Relaxed structures from a DFT study of NMe3 adsorbed on bare W(110)

They can include metastable forms and reference structures, such as a clean host or a free molecule. Learned potentials proposed many of the starting structures, and made any amorphous part.

A slab (C3H9NW64), relaxed in r2SCAN+rVV10 with the first 32 atoms held:
77
Lattice="10.9511 0 0 -3.6504 10.3248 0 0 0 28" pbc="T T F"
W 0.913 1.291 5
W 3.65 1.291 5
W 6.388 1.291 5
W 9.126 1.291 5
W 0 3.872 5
W 2.738 3.872 5
W 5.476 3.872 5
W 8.213 3.872 5
W -0.913 6.453 5
W 1.825 6.453 5
W 4.563 6.453 5
W 7.301 6.453 5
W -1.825 9.034 5
W 0.913 9.034 5
W 3.65 9.034 5
W 6.388 9.034 5
W 0 0 7.235
W 2.738 0 7.235
W 5.476 0 7.235
W 8.213 0 7.235
W -0.913 2.581 7.235
W 1.825 2.581 7.235
W 4.563 2.581 7.235
W 7.301 2.581 7.235
W -1.825 5.162 7.235
W 0.913 5.162 7.235
W 3.65 5.162 7.235
W 6.388 5.162 7.235
W -2.738 7.744 7.235
W 0 7.744 7.235
W 2.738 7.744 7.235
W 5.476 7.744 7.235
W 0.912 1.29 9.479
W 3.652 1.288 9.475
W 6.388 1.291 9.475
W 9.125 1.291 9.48
W -0.002 3.873 9.475
W 2.738 3.873 9.477
W 5.462 3.882 9.488
W 8.213 3.871 9.475
W 1.84 6.443 9.483
W -0.912 6.454 9.473
W 4.562 6.452 9.477
W 7.303 6.452 9.475
W -1.825 9.034 9.481
W 0.912 9.033 9.473
W 3.649 9.035 9.475
W 6.388 9.035 9.479
W 0.001 -0.001 11.649
W 8.211 0.006 11.645
W 1.814 2.571 11.623
W 4.563 2.563 11.623
W 7.303 2.58 11.643
W 10.033 2.582 11.645
W -1.823 5.163 11.641
W 0.906 5.153 11.624
W 6.405 5.168 11.624
W -2.732 7.746 11.642
W 0.003 7.742 11.638
W 2.745 7.753 11.624
W 5.482 7.758 11.623
W -0.913 10.319 11.642
W 1.826 10.322 11.641
W 3.647 5.165 11.783
N 3.765 5.081 14.173
H 4.489 3.093 14.283
H 5.881 5.078 14.283
H 2.717 3.258 14.397
H 5.122 6.689 14.399
H 1.703 5.443 14.476
H 2.722 6.897 14.475
C 3.67 3.696 14.69
C 5.035 5.643 14.69
C 2.662 5.855 14.791
H 3.753 3.702 15.785
H 5.058 5.562 15.785
H 2.742 5.8 15.885

A slab (C3H9NW64), relaxed in r2SCAN+rVV10 with the first 32 atoms held:
77
Lattice="10.9511 0 0 -3.6504 10.3248 0 0 0 28" pbc="T T F"
W 0.913 1.291 5
W 3.65 1.291 5
W 6.388 1.291 5
W 9.126 1.291 5
W 0 3.872 5
W 2.738 3.872 5
W 5.476 3.872 5
W 8.213 3.872 5
W -0.913 6.453 5
W 1.825 6.453 5
W 4.563 6.453 5
W 7.301 6.453 5
W -1.825 9.034 5
W 0.913 9.034 5
W 3.65 9.034 5
W 6.388 9.034 5
W 0 0 7.235
W 2.738 0 7.235
W 5.476 0 7.235
W 8.213 0 7.235
W -0.913 2.581 7.235
W 1.825 2.581 7.235
W 4.563 2.581 7.235
W 7.301 2.581 7.235
W -1.825 5.162 7.235
W 0.913 5.162 7.235
W 3.65 5.162 7.235
W 6.388 5.162 7.235
W -2.738 7.744 7.235
W 0 7.744 7.235
W 2.738 7.744 7.235
W 5.476 7.744 7.235
W 0.914 1.29 9.474
W 3.65 1.291 9.478
W 6.388 1.29 9.483
W 9.127 1.291 9.481
W 0 3.872 9.477
W 2.737 3.872 9.476
W 5.475 3.872 9.478
W 8.212 3.872 9.478
W -0.912 6.452 9.476
W 1.825 6.453 9.477
W 4.564 6.452 9.474
W 7.3 6.453 9.475
W -1.825 9.035 9.476
W 0.912 9.035 9.478
W 3.65 9.033 9.481
W 6.387 9.035 9.477
W -0.001 -0.001 11.647
W 2.735 0.008 11.638
W 5.478 0.004 11.644
W 8.214 0 11.647
W 1.827 2.573 11.638
W 4.563 2.581 11.644
W 7.297 2.577 11.644
W 10.039 2.568 11.631
W 0.925 5.154 11.648
W 3.659 5.164 11.638
W 6.38 5.162 11.638
W 2.75 7.747 11.631
W 5.476 7.744 11.646
W 8.2 7.753 11.625
W 9.122 5.169 11.653
W -0.007 7.745 11.653
H -1.671 5.364 13.914
H -0.128 7.532 13.912
H 0.893 5.173 13.969
C -1.607 5.478 15.038
C -0.211 7.435 15.038
C 0.772 5.257 15.088
H 8.503 6.105 15.331
H -1.077 8.027 15.333
N -0.361 6.066 15.42
H 0.704 7.86 15.447
H 0.654 4.24 15.46
H 9.239 4.475 15.451
H 1.695 5.699 15.463

A slab (C3H9NW64), relaxed in rev-vdW-DF2 with the first 32 atoms held:
77
Lattice="10.9873 0 0 -3.6624 10.3589 0 0 0 28.0924" pbc="T T F"
W 0.916 1.295 5.016
W 3.662 1.295 5.016
W 6.409 1.295 5.016
W 9.156 1.295 5.016
W 0 3.885 5.016
W 2.747 3.885 5.016
W 5.494 3.885 5.016
W 8.24 3.885 5.016
W -0.916 6.474 5.016
W 1.831 6.474 5.016
W 4.578 6.474 5.016
W 7.325 6.474 5.016
W -1.831 9.064 5.016
W 0.916 9.064 5.016
W 3.662 9.064 5.016
W 6.409 9.064 5.016
W 0 0 7.259
W 2.747 0 7.259
W 5.494 0 7.259
W 8.24 0 7.259
W -0.916 2.59 7.259
W 1.831 2.59 7.259
W 4.578 2.59 7.259
W 7.325 2.59 7.259
W -1.831 5.179 7.259
W 0.916 5.179 7.259
W 3.662 5.179 7.259
W 6.409 5.179 7.259
W -2.747 7.77 7.259
W 0 7.77 7.259
W 2.747 7.77 7.259
W 5.494 7.77 7.259
W 0.916 1.295 9.505
W 3.663 1.292 9.501
W 6.41 1.296 9.501
W 9.155 1.295 9.507
W -0.002 3.885 9.502
W 2.747 3.886 9.506
W 5.479 3.895 9.514
W 8.24 3.884 9.501
W -0.915 6.475 9.5
W 1.847 6.464 9.511
W 4.576 6.472 9.506
W 7.328 6.474 9.502
W -1.831 9.064 9.507
W 0.915 9.063 9.5
W 3.662 9.066 9.502
W 6.409 9.064 9.505
W 0.001 -0.001 11.68
W 8.239 0.006 11.677
W 1.821 2.579 11.66
W 4.576 2.572 11.653
W 7.325 2.588 11.675
W 10.066 2.59 11.677
W -1.829 5.18 11.672
W 0.908 5.168 11.657
W 6.425 5.185 11.656
W -2.742 7.771 11.675
W 0.002 7.766 11.669
W 2.755 7.78 11.657
W 5.502 7.785 11.657
W -0.915 10.353 11.675
W 1.832 10.357 11.672
W 3.659 5.18 11.815
N 3.749 5.14 14.23
H 5.863 4.916 14.335
H 4.263 3.081 14.393
H 5.272 6.61 14.43
H 2.507 3.431 14.457
H 1.725 5.73 14.509
H 2.901 7.075 14.465
C 5.075 5.575 14.739
C 3.5 3.779 14.772
C 2.73 6.047 14.819
H 5.092 5.511 15.844
H 3.553 3.802 15.877
H 2.804 6.024 15.923

A slab (C3H9NW64), relaxed in vdW-DF2 with the first 32 atoms held:
77
Lattice="11.2424 0 0 -3.7475 10.5994 0 0 0 28.7448" pbc="T T F"
W 0.937 1.325 5.133
W 3.747 1.325 5.133
W 6.558 1.325 5.133
W 9.369 1.325 5.133
W 0 3.975 5.133
W 2.811 3.975 5.133
W 5.622 3.975 5.133
W 8.431 3.975 5.133
W -0.937 6.625 5.133
W 1.873 6.625 5.133
W 4.684 6.625 5.133
W 7.495 6.625 5.133
W -1.874 9.274 5.133
W 0.937 9.274 5.133
W 3.747 9.274 5.133
W 6.558 9.274 5.133
W 0 0 7.428
W 2.811 0 7.428
W 5.622 0 7.428
W 8.431 0 7.428
W -0.937 2.65 7.428
W 1.873 2.65 7.428
W 4.684 2.65 7.428
W 7.495 2.65 7.428
W -1.874 5.299 7.428
W 0.937 5.299 7.428
W 3.747 5.299 7.428
W 6.558 5.299 7.428
W -2.811 7.95 7.428
W 0 7.95 7.428
W 2.811 7.95 7.428
W 5.622 7.95 7.428
W 0.938 1.325 9.729
W 3.748 1.322 9.725
W 6.559 1.325 9.725
W 9.368 1.325 9.731
W -0.002 3.975 9.726
W 2.813 3.978 9.735
W 5.605 3.986 9.739
W 8.432 3.973 9.725
W -0.936 6.626 9.724
W 1.89 6.613 9.737
W 4.682 6.621 9.735
W 7.498 6.625 9.725
W -1.874 9.274 9.731
W 0.936 9.273 9.724
W 3.747 9.276 9.726
W 6.558 9.274 9.729
W 5.621 0 11.947
W 1.863 2.637 11.936
W 4.681 2.632 11.928
W 7.494 2.649 11.95
W -1.873 5.3 11.947
W 0.925 5.287 11.93
W 6.573 5.308 11.928
W 0.002 7.947 11.944
W -2.806 7.951 11.95
W 2.819 7.964 11.93
W 5.63 7.964 11.935
W -0.936 10.594 11.95
W 0.001 -0.001 11.957
W 8.431 0.006 11.952
W 10.299 2.65 11.952
W 3.744 5.299 12.104
N 3.778 5.283 14.709
H 4.241 3.21 14.902
H 2.506 3.586 14.915
H 5.889 5.032 14.87
H 1.756 5.92 14.941
H 5.338 6.72 14.915
H 2.945 7.235 14.91
C 5.118 5.706 15.243
C 3.487 3.914 15.255
C 2.749 6.224 15.268
H 5.112 5.672 16.34
H 3.504 3.936 16.353
H 2.789 6.216 16.365
